Relaxed crystal structures

Li2MgCdAs2 (P-4m2), relaxed in r2SCANh:
{"group": "P-4m2", "cell": {"a": 4.396, "c": 6.198}, "sites": [["Li", "1a", 0, 0, 0], ["Li", "1c", 0.5, 0.5, 0.5], ["Mg", "1b", 0.5, 0.5, 0], ["Cd", "1d", 0, 0, 0.5], ["As", "2g", 0, 0.5, 0.2417]]}

NaLiS (F-43m), relaxed in r2SCANh:
{"group": "F-43m", "cell": {"a": 6.165}, "sites": [["Na", "4a", 0, 0, 0], ["Li", "4b", 0.5, 0.5, 0.5], ["S", "4c", 0.25, 0.25, 0.25]]}

NaLiS (P213), relaxed in r2SCANh:
{"group": "P2_13", "cell": {"a": 6.252}, "sites": [["S", "4a", 0.037, 0.037, 0.037], ["Na", "4a", 0.3025, 0.3025, 0.3025], ["Li", "4a", 0.6704, 0.6704, 0.6704]]}

CsLiS (P213), relaxed in r2SCANh:
{"group": "P2_13", "cell": {"a": 6.868}, "sites": [["S", "4a", 0.0904, 0.0904, 0.0904], ["Cs", "4a", 0.3745, 0.3745, 0.3745], ["Li", "4a", 0.6416, 0.6416, 0.6416]]}

NaLiS (P-43m), relaxed in r2SCANh:
{"group": "P-43m", "cell": {"a": 6.121}, "sites": [["Na", "1a", 0, 0, 0], ["Na", "3d", 0.5, 0, 0], ["Li", "1b", 0.5, 0.5, 0.5], ["Li", "3c", 0, 0.5, 0.5], ["S", "4e", 0.2659, 0.2659, 0.2659]]}

KLiS (P4/nmm), relaxed in r2SCANh:
{"group": "P4/nmm", "origin": 2, "cell": {"a": 4.305, "c": 6.948}, "sites": [["Li", "2a", 0.75, 0.25, 0], ["K", "2c", 0.25, 0.25, 0.6598], ["S", "2c", 0.25, 0.25, 0.1879]]}

CsLiS (P4/nmm), relaxed in r2SCANh:
{"group": "P4/nmm", "origin": 2, "cell": {"a": 4.468, "c": 7.823}, "sites": [["Li", "2a", 0.75, 0.25, 0], ["Cs", "2c", 0.25, 0.25, 0.661], ["S", "2c", 0.25, 0.25, 0.1597]]}

CsLiS (P63/mmc), relaxed in r2SCANh:
{"group": "P6_3/mmc", "cell": {"a": 4.263, "c": 10.55}, "sites": [["Cs", "2a", 0, 0, 0], ["Li", "2c", "1/3", "2/3", 0.25], ["S", "2d", "1/3", "2/3", 0.75]]}
